Relaxed structures: Fm-3m Au(111) on I4/mmm KAgO(110)

16 cells of Au(111) on 3 of KAgO(110), with [21-3] along [1-1-1]; the film is strained by +0.3% and −4.6% in the plane and +2.9% along its normal. The learned potential PET-MAD placed the film on the substrate, for up to three pairs of terminations. DFT then relaxed up to 6 Å on each side of the interface, with the rest of the substrate held and the rest of the film rigid, and the same atoms of each slab alone.

The interface (Ag36Au80K36O36), relaxed in r2SCAN+rVV10:
188
Lattice="-2.7029 6.9104 0 -13.5145 -6.9104 0 0 0 44.8" pbc="T T F"
K -13.512 -4.627 6.828
K -10.807 -2.284 6.831
K -5.402 -2.284 6.831
K -10.809 2.284 6.828
K -5.403 2.284 6.828
K -2.699 4.626 6.831
O -10.809 -4.861 7.112
O -13.511 -2.05 7.109
O -8.105 -2.05 7.109
Ag -13.514 -0.001 7.102
Ag -8.108 -0.002 7.102
Ag -2.702 -0.001 7.102
O -8.106 2.049 7.112
O -2.7 2.049 7.112
O -5.402 4.86 7.109
Ag -10.81 -4.826 9.16
Ag -13.512 -2.081 9.157
Ag -8.106 -2.081 9.157
Ag -8.107 2.085 9.16
Ag -2.701 2.085 9.16
Ag -5.403 4.83 9.157
O -10.812 -4.864 11.204
O -13.514 -2.047 11.204
O -8.109 -2.047 11.204
Ag -13.514 0 11.225
Ag -8.109 0 11.225
Ag -2.703 0 11.225
O -8.109 2.047 11.204
O -2.703 2.047 11.204
O -5.406 4.864 11.204
K -13.514 -4.697 11.371
K -10.812 -2.214 11.371
K -5.406 -2.214 11.371
K -10.812 2.214 11.371
K -5.406 2.214 11.371
K -2.703 4.697 11.371
K -10.812 -4.697 13.854
K -13.515 -2.214 13.854
K -8.109 -2.214 13.854
K -8.109 2.214 13.854
K -2.703 2.214 13.854
K -5.406 4.697 13.854
O -13.515 -4.864 14.021
O -10.812 -2.047 14.021
O -5.406 -2.047 14.021
Ag -10.812 0 14.001
Ag -5.406 0 14.001
Ag 0 0 14.001
O -10.812 2.047 14.021
O -5.406 2.047 14.021
O -2.703 4.864 14.021
Ag -13.514 -4.843 16.068
Ag -10.812 -2.067 16.068
Ag -5.406 -2.067 16.068
Ag -10.812 2.067 16.068
Ag -5.406 2.067 16.068
Ag -2.703 4.843 16.068
O -13.515 -4.864 18.115
O -10.812 -2.047 18.115
O -5.406 -2.047 18.115
Ag -10.812 0 18.135
Ag -5.406 0 18.135
Ag 0 0 18.135
O -10.812 2.047 18.115
O -5.406 2.047 18.115
O -2.703 4.864 18.115
K -10.812 -4.697 18.282
K -13.515 -2.214 18.282
K -8.109 -2.214 18.282
K -8.109 2.214 18.282
K -2.703 2.214 18.282
K -5.406 4.697 18.282
K -13.513 -4.679 20.767
K -10.805 -2.223 20.772
K -5.399 -2.228 20.766
K -10.81 2.226 20.77
K -5.403 2.224 20.766
K -2.696 4.683 20.768
O -10.812 -4.865 20.948
O -8.101 -2.045 20.94
Ag -13.511 0.003 20.9
Ag -8.103 -0.003 20.88
Ag -2.695 0 20.874
O -8.108 2.039 20.927
O -2.699 2.042 20.932
O -5.397 4.869 20.922
O -13.506 -2.039 20.951
Ag -10.823 -4.928 23.001
Ag -13.502 -1.979 23.005
Ag -8.094 -1.973 22.994
Ag -8.108 1.974 22.978
Ag -2.709 1.973 22.984
Ag -5.401 4.931 22.973
O -10.821 -4.873 25.041
O -13.507 -2.043 25.046
O -8.097 -2.041 25.031
O -8.105 2.039 25.01
O -2.711 2.036 25.018
O -5.407 4.868 25.004
K -13.521 -4.638 25.12
K -10.805 -2.28 25.125
K -5.397 -2.287 25.103
K -10.8 2.266 25.119
K -5.407 2.279 25.098
K -2.713 4.636 25.115
Ag -13.52 -0.002 25.284
Ag -8.096 0.002 25.277
Ag -2.711 -0.006 25.26
Au -1.678 -0.664 27.945
Au -15.043 -0.229 27.918
Au -12.159 0.189 27.925
Au -9.31 0.617 27.941
Au -11.317 -4.557 28.01
Au -13.188 -2.397 27.995
Au -7.437 -1.537 27.953
Au -6.43 1.047 28.026
Au -3.553 1.489 27.971
Au -4.561 -1.087 28.054
Au -8.282 3.208 28.1
Au -5.413 3.656 28.105
Au -14.197 -4.992 28.173
Au -8.453 -4.124 28.197
Au -10.304 -1.96 28.189
Au -2.536 4.079 28.194
Au -12.637 -5.541 30.546
Au -11.661 -2.935 30.55
Au -5.911 -2.061 30.534
Au -13.508 -0.776 30.494
Au -10.649 -0.323 30.542
Au -7.768 0.084 30.511
Au -4.891 0.52 30.534
Au -2.037 0.949 30.547
Au -5.732 5.278 30.543
Au -2.873 5.728 30.537
Au -14.505 -3.362 30.585
Au -8.762 -2.494 30.587
Au -12.51 1.807 30.552
Au -9.598 2.233 30.566
Au -6.747 2.674 30.559
Au -3.879 3.104 30.567
Au -12.966 -3.906 32.97
Au -10.094 -3.475 32.97
Au -7.223 -3.043 32.97
Au -14.825 -1.747 32.97
Au -11.953 -1.315 32.97
Au -9.081 -0.883 32.97
Au -6.209 -0.451 32.97
Au -3.337 -0.019 32.97
Au -0.465 0.413 32.97
Au -13.811 0.845 32.97
Au -10.939 1.277 32.97
Au -8.067 1.708 32.97
Au -5.195 2.14 32.97
Au -2.324 2.572 32.97
Au -7.054 4.3 32.97
Au -4.182 4.732 32.97
Au -14.264 -4.918 35.416
Au -11.392 -4.486 35.416
Au -8.52 -4.054 35.416
Au -13.25 -2.326 35.416
Au -10.378 -1.894 35.416
Au -7.506 -1.462 35.416
Au -4.634 -1.03 35.416
Au -1.763 -0.599 35.416
Au -15.108 -0.167 35.416
Au -12.236 0.265 35.416
Au -9.365 0.697 35.416
Au -6.493 1.129 35.416
Au -3.621 1.561 35.416
Au -8.351 3.289 35.416
Au -5.479 3.721 35.416
Au -2.607 4.152 35.416
Au -12.691 -5.488 37.928
Au -14.549 -3.328 37.928
Au -11.677 -2.896 37.928
Au -8.806 -2.465 37.928
Au -5.934 -2.033 37.928
Au -13.536 -0.737 37.928
Au -10.664 -0.305 37.928
Au -7.792 0.127 37.928
Au -4.92 0.559 37.928
Au -2.048 0.991 37.928
Au -12.522 1.855 37.928
Au -9.65 2.287 37.928
Au -6.778 2.718 37.928
Au -3.907 3.15 37.928
Au -5.765 5.31 37.928
Au -2.893 5.742 37.928

The strained slab of Fm-3m Au(111) alone (Au80), relaxed in r2SCAN+rVV10:
80
Lattice="-2.7029 6.9104 0 -13.5145 -6.9104 0 0 0 23.04" pbc="T T F"
Au -14.203 -4.953 6.561
Au -11.329 -4.521 6.562
Au -8.457 -4.089 6.559
Au -13.188 -2.361 6.564
Au -10.316 -1.93 6.561
Au -7.444 -1.498 6.56
Au -4.573 -1.068 6.561
Au -1.702 -0.634 6.559
Au -15.046 -0.201 6.562
Au -12.173 0.23 6.56
Au -9.302 0.661 6.559
Au -6.431 1.092 6.559
Au -3.559 1.525 6.559
Au -8.288 3.252 6.559
Au -5.417 3.684 6.56
Au -2.546 4.118 6.56
Au -12.653 -5.525 9.075
Au -14.512 -3.365 9.074
Au -11.639 -2.933 9.075
Au -8.768 -2.501 9.073
Au -5.896 -2.07 9.073
Au -13.497 -0.774 9.073
Au -10.626 -0.341 9.073
Au -7.754 0.09 9.074
Au -4.883 0.523 9.072
Au -2.012 0.954 9.073
Au -12.484 1.818 9.073
Au -9.612 2.249 9.073
Au -6.741 2.682 9.073
Au -3.87 3.114 9.073
Au -5.727 5.274 9.073
Au -2.855 5.705 9.073
Au -12.951 -3.942 11.523
Au -10.08 -3.511 11.523
Au -7.208 -3.079 11.523
Au -14.81 -1.783 11.523
Au -11.938 -1.351 11.523
Au -9.066 -0.919 11.523
Au -6.194 -0.487 11.523
Au -3.322 -0.055 11.523
Au -0.45 0.377 11.523
Au -13.796 0.809 11.523
Au -10.924 1.24 11.523
Au -8.052 1.672 11.523
Au -5.181 2.104 11.523
Au -2.309 2.536 11.523
Au -7.039 4.264 11.523
Au -4.167 4.696 11.523
Au -14.249 -4.954 13.97
Au -11.377 -4.522 13.97
Au -8.505 -4.09 13.97
Au -13.235 -2.362 13.97
Au -10.363 -1.93 13.97
Au -7.491 -1.498 13.97
Au -4.62 -1.067 13.97
Au -1.748 -0.635 13.97
Au -15.093 -0.203 13.97
Au -12.222 0.229 13.97
Au -9.35 0.661 13.97
Au -6.478 1.093 13.97
Au -3.606 1.525 13.97
Au -8.336 3.253 13.97
Au -5.464 3.684 13.97
Au -2.592 4.116 13.97
Au -12.676 -5.524 16.481
Au -14.534 -3.364 16.481
Au -11.663 -2.933 16.481
Au -8.791 -2.501 16.481
Au -5.919 -2.069 16.481
Au -13.521 -0.773 16.481
Au -10.649 -0.341 16.481
Au -7.777 0.091 16.481
Au -4.905 0.523 16.481
Au -2.034 0.955 16.481
Au -12.507 1.819 16.481
Au -9.635 2.25 16.481
Au -6.764 2.682 16.481
Au -3.892 3.114 16.481
Au -5.75 5.274 16.481
Au -2.878 5.706 16.481
